Relaxed structures: I41/amd Mo2N(001) on F-43m ZnSe(110)

6 cells of Mo2N(001) on 5 of ZnSe(110), with [120] along [1-11]; the film is strained by +4.9% and −1.1% in the plane and −1.2% along its normal. The learned potential PET-MAD placed the film on the substrate, for up to three pairs of terminations. DFT then relaxed up to 6 Å on each side of the interface, with the rest of the substrate held and the rest of the film rigid, and the same atoms of each slab alone.

The interface (72 Mo, 36 N, 50 Se and 50 Zn atoms), relaxed in r2SCAN+rVV10:
208
Lattice="-7.9828 5.6447 0 -3.9914 -11.2894 0 0 0 44.8" pbc="T T F"
Se -7.986 -6.933 7.271
Se -3.995 -6.933 7.271
Se -7.986 -1.288 7.271
Se -3.995 -1.288 7.271
Se -7.986 4.356 7.271
Zn -5.992 -8.054 7.903
Zn -9.983 -2.409 7.903
Zn -5.992 -2.409 7.903
Zn -2 -2.409 7.903
Zn -5.992 3.236 7.903
Zn -7.982 -5.657 9.339
Zn -3.991 -5.657 9.339
Zn -7.982 -0.012 9.339
Zn -3.991 -0.012 9.339
Zn -7.982 5.633 9.339
Se -9.979 -4.237 9.441
Se -5.988 -4.237 9.441
Se -1.996 -4.237 9.441
Se -5.988 1.408 9.441
Se -1.996 1.408 9.441
Zn -5.986 -8.457 11.439
Se -7.982 -7.038 11.395
Se -3.991 -7.038 11.395
Zn -9.977 -2.812 11.439
Zn -5.986 -2.812 11.439
Zn -1.994 -2.812 11.439
Se -7.982 -1.393 11.395
Se -3.991 -1.393 11.395
Zn -5.986 2.833 11.439
Se -7.982 4.252 11.395
Zn -7.983 -5.645 13.409
Zn -3.991 -5.645 13.409
Se -9.979 -4.234 13.409
Se -5.987 -4.234 13.409
Se -1.996 -4.234 13.409
Zn -7.983 0 13.409
Zn -3.991 0 13.409
Zn 0 0 13.409
Se -5.987 1.411 13.409
Se -1.996 1.411 13.409
Zn -5.987 -8.467 15.404
Se -7.983 -7.056 15.404
Se -3.991 -7.056 15.404
Zn -9.979 -2.822 15.404
Zn -5.987 -2.822 15.404
Zn -1.996 -2.822 15.404
Se -7.983 -1.411 15.404
Se -3.991 -1.411 15.404
Zn -5.987 2.822 15.404
Se -7.983 4.234 15.404
Zn -7.983 -5.645 17.4
Zn -3.991 -5.645 17.4
Se -9.979 -4.234 17.4
Se -5.987 -4.234 17.4
Se -1.996 -4.234 17.4
Zn -7.983 0 17.4
Zn -3.991 0 17.4
Zn 0 0 17.4
Se -5.987 1.411 17.4
Se -1.996 1.411 17.4
Zn -5.987 -8.467 19.396
Se -7.983 -7.056 19.396
Se -3.991 -7.056 19.396
Zn -9.979 -2.822 19.396
Zn -5.987 -2.822 19.396
Zn -1.996 -2.822 19.396
Se -7.983 -1.411 19.396
Se -3.991 -1.411 19.396
Zn -5.987 2.822 19.396
Se -7.983 4.234 19.396
Zn -4 0.07 21.313
Se -1.958 1.339 21.266
Zn -8.008 -5.625 21.411
Zn -3.952 -5.632 21.377
Se -5.987 -4.255 21.393
Se -1.972 -4.226 21.392
Zn -7.99 0.015 21.375
Se -6.002 1.444 21.416
Se -10.019 -4.246 21.457
Zn -7.972 5.526 21.51
Zn -6.04 -8.317 22.992
Zn -5.929 -2.687 23.247
Se -3.875 -1.458 23.159
Se -4.016 -7.076 23.326
Se -8.005 -1.43 23.35
Zn -5.968 2.921 23.368
Se -7.997 -6.955 23.49
Zn -10.002 -2.892 23.513
Zn -1.934 -2.944 23.492
Se -8.022 4.238 23.635
Se -2.243 1.548 24.966
Se -2.279 -4.699 25.283
Zn -3.898 -0.419 25.323
Zn -4.734 -5.904 25.399
Zn -7.928 -0.156 25.382
Se -5.942 1.353 25.36
Se -5.68 -3.439 25.539
Se -9.537 -4.02 25.745
Zn -7 -7.422 25.861
Zn -1.058 -0.33 25.851
N -7.98 -1.057 27.271
N -10.164 -6.814 27.4
Mo -3.771 -3.768 27.417
N -4 -8.534 27.531
Mo -5.977 -9.412 27.605
Mo -8.333 -5.843 27.625
Mo -7.134 -3.121 27.642
N -1.959 -2.9 27.577
Mo -9.849 -2.103 27.563
Mo -5.802 -0.131 27.598
N -3.928 0.863 27.625
Mo -8.049 3.688 27.634
Mo -11.116 -4.798 27.677
Mo -9.182 0.771 27.727
Mo -5.195 2.57 27.703
Mo -5.272 -6.754 27.802
N -6.344 -5.01 27.763
Mo -3.134 -1.089 27.765
Mo -3.061 -5.741 29.325
Mo -7.238 -7.758 29.422
N -4.326 -4.019 29.418
Mo -9.25 -3.945 29.42
Mo -5.237 -2.163 29.36
Mo -8.232 -1.154 29.418
Mo -1.137 -0.131 29.388
Mo -7.106 1.673 29.366
Mo -10.176 -6.76 29.516
N -6.295 -9.643 29.628
Mo -4.227 -8.691 29.57
N -8.251 -5.843 29.636
Mo -2.164 -3.005 29.622
N -10.272 -2.048 29.565
N -6.304 -0.256 29.569
Mo -4.28 0.73 29.623
N -8.223 3.563 29.622
Mo -6.284 -4.892 29.757
Mo -5.179 -6.747 31.398
N -3.222 -5.853 31.443
Mo -11.202 -4.892 31.386
Mo -7.214 -3.023 31.396
Mo -3.185 -1.16 31.395
Mo -9.182 0.752 31.371
Mo -5.235 2.626 31.391
N -7.238 -7.756 31.486
N -9.199 -3.954 31.489
N -5.198 -2.066 31.467
N -1.19 -0.19 31.469
N -7.224 1.663 31.463
Mo -4.213 -3.961 31.582
Mo -6.22 -9.616 31.699
Mo -8.198 -5.857 31.696
Mo -10.248 -2.095 31.672
Mo -6.244 -0.234 31.673
Mo -8.244 3.541 31.691
Mo -4.212 -8.658 33.27
Mo -10.199 -6.776 33.27
Mo -6.207 -4.895 33.27
Mo -2.216 -3.013 33.27
Mo -8.203 -1.132 33.27
Mo -4.212 0.75 33.27
Mo -7.322 -7.778 33.535
N -5.409 -6.87 33.456
Mo -3.331 -5.896 33.535
N -11.396 -4.989 33.456
Mo -9.318 -4.014 33.535
N -7.405 -3.107 33.456
Mo -5.327 -2.133 33.535
N -3.413 -1.225 33.456
Mo -1.335 -0.251 33.535
N -9.4 0.656 33.456
Mo -7.322 1.63 33.535
N -5.409 2.538 33.456
N -4.435 -8.75 35.32
N -6.43 -4.987 35.32
N -2.439 -3.105 35.32
N -8.426 -1.224 35.32
N -4.435 0.658 35.32
N -6.43 4.421 35.32
Mo -6.315 -9.636 35.375
Mo -8.31 -5.873 35.375
Mo -4.319 -3.991 35.375
Mo -10.306 -2.11 35.375
Mo -6.315 -0.228 35.375
Mo -8.31 3.535 35.375
Mo -5.244 -6.795 35.541
Mo -11.231 -4.913 35.541
Mo -7.24 -3.031 35.541
Mo -3.248 -1.15 35.541
Mo -9.236 0.732 35.541
Mo -5.244 2.613 35.541
Mo -7.326 -7.776 37.182
Mo -3.334 -5.894 37.182
Mo -9.321 -4.013 37.182
Mo -5.33 -2.131 37.182
Mo -1.339 -0.249 37.182
Mo -7.326 1.632 37.182
Mo -4.095 -8.672 37.278
Mo -10.082 -6.791 37.278
Mo -6.09 -4.909 37.278
Mo -2.099 -3.028 37.278
Mo -8.086 -1.146 37.278
Mo -4.095 0.736 37.278
N -6.186 -9.586 37.534
N -8.182 -5.823 37.534
N -4.191 -3.941 37.534
N -10.178 -2.059 37.534
N -6.186 -0.178 37.534
N -8.182 3.585 37.534

The strained slab of I41/amd Mo2N(001) alone (72 Mo and 36 N atoms), relaxed in r2SCAN+rVV10:
108
Lattice="-7.9828 5.6447 0 -3.9914 -11.2894 0 0 0 24" pbc="T T F"
N -4.505 -8.626 6.903
N -6.503 -4.863 6.902
N -2.509 -2.981 6.904
N -8.497 -1.099 6.902
N -4.507 0.781 6.902
N -6.502 4.546 6.902
Mo -8.518 -5.816 7.167
Mo -4.529 -3.936 7.168
Mo -10.512 -2.052 7.168
Mo -6.521 -0.171 7.167
Mo -2.533 1.709 7.168
Mo -8.514 3.593 7.168
Mo -5.464 -6.729 7.299
Mo -11.452 -4.845 7.299
Mo -7.46 -2.965 7.299
Mo -3.468 -1.085 7.299
Mo -9.456 0.799 7.299
Mo -5.465 2.68 7.299
Mo -7.466 -7.675 8.89
Mo -3.474 -5.793 8.89
Mo -9.461 -3.912 8.89
Mo -5.47 -2.03 8.89
Mo -1.479 -0.149 8.89
Mo -7.466 1.733 8.89
Mo -4.49 -8.629 9.046
Mo -6.486 -4.866 9.045
Mo -2.494 -2.985 9.046
Mo -8.482 -1.103 9.045
Mo -4.49 0.778 9.045
Mo -6.486 4.542 9.045
N -6.427 -9.547 9.152
N -8.423 -5.784 9.151
N -4.431 -3.903 9.152
N -10.419 -2.021 9.152
N -6.427 -0.14 9.151
N -8.423 3.624 9.152
Mo -5.47 -6.741 10.92
Mo -11.456 -4.86 10.92
Mo -7.465 -2.979 10.92
Mo -3.474 -1.096 10.92
Mo -9.461 0.785 10.92
Mo -5.469 2.666 10.92
N -7.455 -7.684 10.996
N -3.464 -5.802 10.996
N -9.451 -3.921 10.996
N -5.459 -2.039 10.996
N -1.468 -0.157 10.996
N -7.455 1.724 10.996
Mo -8.533 -5.824 11.22
Mo -4.541 -3.942 11.22
Mo -10.529 -2.061 11.22
Mo -6.537 -0.179 11.22
Mo -2.546 1.702 11.22
Mo -8.534 3.583 11.22
Mo -4.505 -8.618 12.799
Mo -6.501 -4.855 12.799
Mo -2.51 -2.973 12.799
Mo -8.497 -1.092 12.799
Mo -4.505 0.79 12.799
Mo -6.501 4.553 12.799
N -5.703 -6.83 12.986
N -11.69 -4.949 12.986
N -7.698 -3.067 12.986
N -3.707 -1.185 12.986
N -9.694 0.696 12.986
N -5.703 2.578 12.986
Mo -7.616 -7.738 13.064
Mo -3.624 -5.856 13.064
Mo -9.611 -3.974 13.064
Mo -5.62 -2.093 13.064
Mo -1.629 -0.211 13.064
Mo -7.616 1.67 13.064
N -4.728 -8.71 14.849
N -6.724 -4.947 14.849
N -2.733 -3.065 14.849
N -8.72 -1.184 14.849
N -4.728 0.698 14.849
N -6.724 4.461 14.849
Mo -8.604 -5.833 14.904
Mo -4.613 -3.951 14.904
Mo -10.6 -2.07 14.904
Mo -6.608 -0.188 14.904
Mo -2.617 1.693 14.904
Mo -8.604 3.575 14.904
Mo -5.538 -6.755 15.07
Mo -11.525 -4.873 15.07
Mo -7.533 -2.991 15.07
Mo -3.542 -1.11 15.07
Mo -9.529 0.772 15.07
Mo -5.538 2.653 15.07
Mo -7.619 -7.736 16.712
Mo -3.628 -5.854 16.712
Mo -9.615 -3.973 16.712
Mo -5.623 -2.091 16.712
Mo -1.632 -0.209 16.712
Mo -7.619 1.672 16.712
Mo -4.388 -8.632 16.808
Mo -10.375 -6.751 16.808
Mo -6.384 -4.869 16.808
Mo -2.393 -2.988 16.808
Mo -8.38 -1.106 16.808
Mo -4.388 0.776 16.808
N -8.476 -5.783 17.063
N -4.484 -3.901 17.063
N -10.471 -2.019 17.063
N -6.48 -0.138 17.063
N -2.489 1.744 17.063
N -8.476 3.625 17.063
